Relaxed crystal structures

KPt2Al (P63/mmc), relaxed in r2SCAN:
{"group": "P6_3/mmc", "cell": {"a": 4.413, "c": 11.814}, "sites": [["K", "2c", "1/3", "2/3", 0.25], ["Al", "2a", 0, 0, 0], ["Pt", "4f", "1/3", "2/3", 0.5277]]}

MgPt2Zn (I4/mmm), relaxed in r2SCAN:
{"group": "I4/mmm", "cell": {"a": 4.085, "c": 7.063}, "sites": [["Mg", "2a", 0, 0, 0], ["Zn", "2b", 0, 0, 0.5], ["Pt", "4d", 0, 0.5, 0.25]]}

MgPt2In (I4/mmm), relaxed in r2SCAN:
{"group": "I4/mmm", "cell": {"a": 4.185, "c": 7.529}, "sites": [["Mg", "2a", 0, 0, 0], ["In", "2b", 0, 0, 0.5], ["Pt", "4d", 0, 0.5, 0.25]]}

LiMgPt2 (I4/mmm), relaxed in r2SCAN:
{"group": "I4/mmm", "cell": {"a": 3.991, "c": 7.265}, "sites": [["Mg", "2a", 0, 0, 0], ["Li", "2b", 0, 0, 0.5], ["Pt", "4d", 0, 0.5, 0.25]]}
